Relaxed point defects in CoSi (P213)

Each is one defect in a periodic cell, named by the atoms that it adds and removes. Nearby atoms may have rearranged, and its site needn't be the most stable one. Unless it was free, the lattice is the bulk crystal's, which may come from another functional.

Ta in place of one Si atom (Co36Si35Ta), relaxed in r2SCAN:
72
Lattice="0 -4.383 -8.766 -8.766 0 4.383 -4.383 8.766 0" pbc="T T T"
Si -2.625 -2.602 -6.981
Co -4.845 2.627 -7.035
Si -4.784 -3.974 -6.163
Si -4.794 0.407 -6.162
Si -4.82 4.757 -6.166
Co -7.022 -0.455 -6.118
Co -2.648 -0.452 -6.12
Co -7.031 3.925 -6.114
Co -6.113 -2.631 -4.883
Co -1.74 -2.645 -4.843
Si -8.388 -1.783 -4.818
Si -3.957 -1.777 -4.802
Co -10.501 1.73 -4.837
Co -6.122 1.736 -4.831
Si -8.351 2.596 -4.781
Si -3.98 2.594 -4.787
Co -8.409 -4.027 -4.024
Si -10.555 -0.408 -3.979
Si -6.143 -0.393 -3.964
Si -1.783 -0.413 -3.976
Si -10.549 3.945 -4.004
Si -6.17 3.978 -3.97
Co -8.31 0.441 -3.92
Co -3.922 0.459 -3.933
Co -8.326 4.843 -3.926
Co -3.92 4.838 -3.945
Co -4.835 7.016 -2.663
Ta -7.013 -2.631 -2.628
Co -9.269 -1.73 -2.633
Co -4.759 -1.691 -2.622
Si -11.367 1.756 -2.603
Si -6.986 1.797 -2.599
Si -2.604 1.786 -2.605
Co -9.223 2.645 -2.641
Co -4.836 2.659 -2.649
Si -6.975 6.165 -2.606
Si -9.185 0.427 -1.778
Si -4.771 0.446 -1.771
Si -9.161 4.801 -1.758
Si -4.794 4.795 -1.794
Co -7.001 -0.371 -1.691
Co -2.637 -0.443 -1.74
Co -11.399 3.878 -1.728
Co -7.032 3.935 -1.741
Co -2.649 3.929 -1.737
Co -1.751 1.731 -0.459
Co -6.122 6.106 -0.456
Si -8.347 -1.759 -0.4
Co -10.502 1.736 -0.448
Co -6.109 1.762 -0.445
Si -8.355 2.609 -0.411
Si -3.971 2.611 -0.41
Co -10.455 6.147 -0.373
Si -3.978 6.945 -0.439
Si -8.325 6.992 -0.388
Si -6.149 -0.384 0.439
Si -10.541 3.964 0.429
Si -6.164 3.975 0.409
Si -6.196 8.329 0.41
Co -8.316 0.465 0.452
Co -3.925 0.46 0.46
Co -8.31 4.832 0.465
Co -3.929 4.834 0.452
Co -9.218 2.643 1.741
Co -4.837 2.654 1.732
Si -6.987 1.79 1.759
Si -11.362 6.162 1.787
Si -6.984 6.153 1.79
Co -9.202 7.037 1.76
Si -9.202 0.404 2.564
Si -9.171 4.794 2.608
Co -11.419 8.309 2.638
